Relaxed crystal structures

Zn3PtO5 (P63/mmc), relaxed in r2SCAN:
{"group": "P6_3/mmc", "cell": {"a": 3.287, "c": 22.208}, "sites": [["Zn", "2c", "1/3", "2/3", 0.25], ["Zn", "4f", "1/3", "2/3", 0.6429], ["Pt", "2a", 0, 0, 0], ["O", "2d", "1/3", "2/3", 0.75], ["O", "4f", "1/3", "2/3", 0.1459], ["O", "4f", "1/3", "2/3", 0.5384]]}

Zn3PtO5 (Pmma), relaxed in r2SCAN:
{"group": "Pmma", "cell": {"a": 13.219, "b": 3.165, "c": 4.869}, "sites": [["Pt", "2a", 0, 0, 0], ["O", "4i", 0.1363, 0, 0.8063], ["O", "4j", 0.0296, 0.5, 0.2438], ["Zn", "4j", 0.1277, 0.5, 0.5549], ["Zn", "2e", 0.25, 0, 0.076], ["O", "2f", 0.25, 0.5, 0.3181]]}

Zn3PtO5 (C2/m), relaxed in r2SCAN:
{"group": "C2/m", "cell": {"a": 10.611, "b": 5.918, "c": 24.99, "beta": 98.8}, "sites": [["Pt", "2a", 0, 0, 0], ["Pt", "4i", 0.203, 0, 0.1002], ["Pt", "4i", 0.5935, 0, 0.2986], ["Pt", "4i", 0.7962, 0, 0.399], ["Pt", "2c", 0, 0, 0.5], ["Zn", "4i", 0.6934, 0, 0.0252], ["Zn", "8j", 0.951, 0.2625, 0.1], ["Zn", "4i", 0.3981, 0, 0.1994], ["Zn", "4i", 0.8989, 0, 0.1992], ["Zn", "8j", 0.1484, 0.2499, 0.1994], ["Zn", "8j", 0.3453, 0.2389, 0.2987], ["Zn", "4i", 0.4874, 0, 0.422], ["Zn", "4i", 0.1044, 0, 0.3764], ["Zn", "4f", 0.25, 0.25, 0.5], ["O", "4i", 0.874, 0, 0.0527], ["O", "4i", 0.3424, 0, 0.0546], ["O", "8j", 0.1006, 0.2272, 0.0504], ["O", "4i", 0.0575, 0, 0.1485], ["O", "4i", 0.5427, 0, 0.1518], ["O", "8j", 0.3, 0.2428, 0.1497], ["O", "4i", 0.2537, 0, 0.2469], ["O", "4i", 0.7394, 0, 0.2506], ["O", "8j", 0.4965, 0.2426, 0.2489], ["O", "4i", 0.4527, 0, 0.3432], ["O", "4i", 0.9235, 0, 0.3471], ["O", "8j", 0.6957, 0.2267, 0.3486], ["O", "4i", 0.6666, 0, 0.4509], ["O", "4i", 0.1445, 0, 0.4554], ["O", "8j", 0.8988, 0.2266, 0.4495]]}

Zn3PtO5 (Pmn21), relaxed in r2SCAN:
{"group": "Pmn2_1", "cell": {"a": 3.165, "b": 13.257, "c": 4.858}, "sites": [["Pt", "2a", 0, 0.1914, 0], ["O", "2a", 0, 0.327, 0.804], ["O", "2a", 0, 0.0564, 0.1966], ["Zn", "2a", 0, 0.4413, 0.0729], ["O", "2a", 0, 0.7777, 0.7429], ["O", "2a", 0, 0.8398, 0.2573], ["Zn", "2a", 0, 0.6804, 0.0531], ["Zn", "2a", 0, 0.9362, 0.9458], ["O", "2a", 0, 0.5573, 0.8171]]}

Zn3PtO5 (Pca21), relaxed in r2SCAN:
{"group": "Pca2_1", "cell": {"a": 5.801, "b": 13.499, "c": 5.247}, "sites": [["Pt", "4a", 0.1161, 0.1919, 0], ["O", "4a", 0.9074, 0.311, 0.1096], ["O", "4a", 0.9056, 0.0798, 0.8746], ["O", "4a", 0.3589, 0.2698, 0.1786], ["O", "4a", 0.3565, 0.1111, 0.8251], ["Zn", "4a", 0.5965, 0.3342, -0.0244], ["Zn", "4a", 0.6014, 0.0445, 1.012], ["Zn", "4a", 0.1009, 0.4313, -0.0499], ["O", "4a", 0.4204, 0.4551, 0.073]]}

Zn3PtO5 (Pmn21), relaxed in r2SCAN:
{"group": "Pmn2_1", "cell": {"a": 3.173, "b": 53.658, "c": 4.865}, "sites": [["Pt", "2a", 0, 0.0472, -0.0058], ["O", "2a", 0, 0.0805, 0.7955], ["O", "2a", 0, 0.0139, 0.1929], ["O", "2a", 0, 0.945, 0.7359], ["O", "2a", 0, 0.9606, 0.2526], ["Zn", "2a", 0, 0.9212, 0.0478], ["Zn", "2a", 0, 0.9843, 0.9406], ["Pt", "2a", 0, 0.2361, -0.0064], ["O", "2a", 0, 0.2693, 0.7941], ["O", "2a", 0, 0.2029, 0.1932], ["O", "2a", 0, 0.7559, 0.735], ["O", "2a", 0, 0.7717, 0.2524], ["Zn", "2a", 0, 0.7321, 0.0465], ["Zn", "2a", 0, 0.7954, 0.9406], ["Pt", "2a", 0, 0.8583, -0.0056], ["O", "2a", 0, 0.8916, 0.7956], ["O", "2a", 0, 0.825, 0.1931], ["O", "2a", 0, 0.1339, 0.736], ["O", "2a", 0, 0.1495, 0.2528], ["Zn", "2a", 0, 0.1102, 0.0479], ["Zn", "2a", 0, 0.1732, 0.9408], ["Pt", "2a", 0, 0.669, 0], ["O", "2a", 0, 0.7022, 0.7946], ["O", "2a", 0, 0.6368, 0.2097], ["O", "2a", 0, 0.3222, 0.7379], ["O", "2a", 0, 0.3399, 0.2647], ["Zn", "2a", 0, 0.2988, 0.0494], ["Zn", "2a", 0, 0.3615, 0.9531], ["Zn", "2a", 0, 0.5995, 1.2134], ["O", "2a", 0, 0.3995, 0.9541], ["Zn", "2a", 0, 0.427, 1.21], ["O", "2a", 0, 0.5724, 0.9549], ["Zn", "2a", 0, 0.5432, 1.2128], ["O", "2a", 0, 0.4565, 0.9578], ["Zn", "2a", 0, 0.4854, 1.2114], ["O", "2a", 0, 0.5145, 0.9577]]}

Zn3PtO5 (Pmn21), relaxed in r2SCAN:
{"group": "Pmn2_1", "cell": {"a": 3.202, "b": 13.698, "c": 4.955}, "sites": [["Pt", "2a", 0, 0.184, 0], ["O", "2a", 0, 0.3079, 0.7833], ["O", "2a", 0, 0.0557, 0.2104], ["O", "2a", 0, 0.781, 0.7311], ["O", "2a", 0, 0.8507, 0.2658], ["Zn", "2a", 0, 0.7013, 0.05], ["Zn", "2a", 0, 0.9411, 0.9513], ["Zn", "2a", 0, 0.4558, 0.7721], ["O", "2a", 0, 0.551, 0.045]]}

Zn3PtO5 (Pmn21), relaxed in r2SCAN:
{"group": "Pmn2_1", "cell": {"a": 3.165, "b": 53.11, "c": 4.852}, "sites": [["Pt", "2a", 0, 0.0478, 0.0001], ["O", "2a", 0, 0.0815, 0.8018], ["O", "2a", 0, 0.0142, 0.1983], ["O", "2a", 0, 0.9442, 0.7422], ["O", "2a", 0, 0.9601, 0.2579], ["Zn", "2a", 0, 0.9202, 0.0533], ["Zn", "2a", 0, 0.9842, 0.9469], ["Pt", "2a", 0, 0.2392, 0], ["O", "2a", 0, 0.2729, 0.8019], ["O", "2a", 0, 0.2056, 0.1982], ["O", "2a", 0, 0.7528, 0.7422], ["O", "2a", 0, 0.7687, 0.2579], ["Zn", "2a", 0, 0.7288, 0.0534], ["Zn", "2a", 0, 0.7928, 0.9468], ["Pt", "2a", 0, 0.8565, 0], ["O", "2a", 0, 0.8901, 0.8018], ["O", "2a", 0, 0.8228, 0.1982], ["O", "2a", 0, 0.1356, 0.7421], ["O", "2a", 0, 0.1515, 0.2579], ["Zn", "2a", 0, 0.1115, 0.0532], ["Zn", "2a", 0, 0.1755, 0.9468], ["Pt", "2a", 0, 0.6651, -0.0018], ["O", "2a", 0, 0.6988, 0.8018], ["O", "2a", 0, 0.6312, 0.1942], ["O", "2a", 0, 0.3271, 0.741], ["O", "2a", 0, 0.3426, 0.2552], ["Zn", "2a", 0, 0.303, 0.0525], ["Zn", "2a", 0, 0.3669, 0.9452], ["Zn", "2a", 0, 0.6027, 0.9258], ["O", "2a", 0, 0.3976, 0.1811], ["Zn", "2a", 0, 0.4267, 0.9264], ["O", "2a", 0, 0.5735, 0.1796], ["Zn", "2a", 0, 0.5441, 0.9266], ["O", "2a", 0, 0.456, 0.1796], ["Zn", "2a", 0, 0.4854, 0.9266], ["O", "2a", 0, 0.5147, 0.1795]]}

Zn3PtO5 (P-1), relaxed in r2SCAN:
{"group": "P-1", "cell": {"a": 5.093, "b": 5.612, "c": 9.662, "alpha": 60.81, "beta": 87.74, "gamma": 71.55}, "sites": [["Pt", "2i", 0.0944, 0.751, 0.1845], ["Zn", "2i", 0.7143, 0.6608, 0.4479], ["Zn", "2i", 0.2819, 0.6688, 0.7153], ["Zn", "2i", 0.518, 0.8068, 0.928], ["O", "2i", 0.3867, 0.5181, 0.1172], ["O", "2i", -0.0009, 0.4132, 0.3616], ["O", "2i", 0.5943, 0.4064, 0.6447], ["O", "2i", 0.2165, 0.0135, 0.7381], ["O", "2i", 0.7947, -0.0824, -0.0074]]}

Zn3PtO5 (C2/m), relaxed in r2SCAN:
{"group": "C2/m", "cell": {"a": 21.635, "b": 3.099, "c": 5.887, "beta": 97.72}, "sites": [["Pt", "4i", 0.5965, 0, 0.2995], ["Zn", "4i", 0.0439, 0, 0.775], ["Zn", "4i", 0.1988, 0, 0.0831], ["Zn", "4i", 0.1978, 0, 0.6127], ["O", "4i", 0.4956, 0, 0.7507], ["O", "4i", 0.1022, 0, 0.0783], ["O", "4i", 0.0998, 0, 0.5238], ["O", "4i", 0.693, 0, 0.3533], ["O", "4i", 0.7065, 0, 0.8434]]}

Zn3PtO5 (Pmn21), relaxed in r2SCAN+rVV10:
{"group": "Pmn2_1", "cell": {"a": 3.154, "b": 13.2, "c": 4.85}, "sites": [["Pt", "2a", 0, 0.1914, 0], ["O", "2a", 0, 0.3274, 0.8043], ["O", "2a", 0, 0.0561, 0.1964], ["Zn", "2a", 0, 0.4413, 0.0738], ["O", "2a", 0, 0.7775, 0.7435], ["O", "2a", 0, 0.8398, 0.2567], ["Zn", "2a", 0, 0.6802, 0.0535], ["Zn", "2a", 0, 0.9363, 0.9454], ["O", "2a", 0, 0.5572, 0.8176]]}

Zn3PtO5 (Pbam), relaxed in r2SCAN:
{"group": "Pbam", "cell": {"a": 11.065, "b": 11.515, "c": 3.191}, "sites": [["Zn", "4g", 0.0385, 0.2299, 0], ["Zn", "4g", 0.2236, 0.5921, 0], ["Zn", "4h", 0.2315, 0.8409, 0.5], ["Pt", "2b", 0, 0, 0.5], ["Pt", "2d", 0, 0.5, 0.5], ["O", "4g", 0.0271, 0.607, 0], ["O", "4g", 0.103, 0.0407, 0], ["O", "4g", 0.2165, 0.2537, 0], ["O", "4h", 0.0512, 0.8312, 0.5], ["O", "4h", 0.183, 0.4932, 0.5]]}
